Relaxed structures from a DFT study of these cases:
- solid Sn(C10H18P2) (C10H18P2 has SMILES CC(C)(C)C1=PC(C(C)(C)C)=P1); molecular crystal, 2 formula units per primitive cell
- gaseous Sn(C10H18P2) (C10H18P2 has SMILES CC(C)(C)C1=PC(C(C)(C)C)=P1); 2 formula units per primitive cell

They can include metastable forms, forms that only their symmetry keeps from distorting, and reference structures, such as a clean host or a free molecule. Many lattices were held, and may come from another functional.

The crystal (Sn(C10H18P2)), relaxed in rev-vdW-DF2 with the lattice free:
{"group": "C2/c", "cell": {"a": 19.638, "b": 5.976, "c": 10.554, "beta": 95.75}, "sites": [["C", "8f", 0.0578, 0.2867, 0.2949], ["C", "8f", 0.1316, 0.3033, 0.351], ["C", "8f", 0.1407, 0.1897, 0.4822], ["C", "8f", 0.1514, 0.4478, 0.868], ["C", "8f", 0.1791, 0.194, 0.2617], ["H", "8f", 0.107, 0.2675, 0.5475], ["H", "8f", 0.1176, 0.3637, 0.9305], ["H", "8f", 0.128, 0.0102, 0.4753], ["H", "8f", 0.1468, 0.3613, 0.7753], ["H", "8f", 0.1682, 0.0139, 0.25], ["H", "8f", 0.173, 0.2726, 0.1665], ["H", "8f", 0.194, 0.2066, 0.5252], ["H", "8f", 0.2048, 0.4307, 0.911], ["H", "8f", 0.2331, 0.213, 0.3001], ["P", "8f", 0.0211, 0.307, 0.1309], ["Sn", "4e", 0, 0.0733, 0.75]]}

A free molecule (10 C, 18 H, 2 P and 1 Sn atoms), relaxed in rev-vdW-DF2:
31
pbc="F F F"
H 1.919 1.348 3.764
H 1.619 -0.23 2.982
H 0.263 0.89 3.272
H 1.704 3.482 2.453
H 0.068 3.053 1.894
H 1.336 3.458 0.707
H 3.377 0.321 1.186
H 3.667 1.861 2.033
H 3.269 1.861 0.293
H -2.873 -3.191 -1.11
H -2.761 -1.976 0.196
H -1.405 -3.096 -0.094
H -0.366 -1.584 -3.405
H -1.447 -2.985 -3.169
H 0.043 -2.837 -2.204
H -3.41 -1.364 -2.749
H -2.3 0.013 -2.991
H -3.265 -0.106 -1.497
P 1.042 -0.848 -0.235
P -1.033 0.866 0.209
C 1.326 0.831 2.992
C 1.142 2.953 1.667
C 3.056 1.373 1.257
C -2.191 -2.502 -0.585
C -0.788 -2.269 -2.652
C -2.702 -0.689 -2.243
C 1.562 1.476 1.606
C -1.571 -1.493 -1.581
C 0.728 0.727 0.595
C -0.651 -0.579 -0.808
Sn 0.641 1.238 -1.783
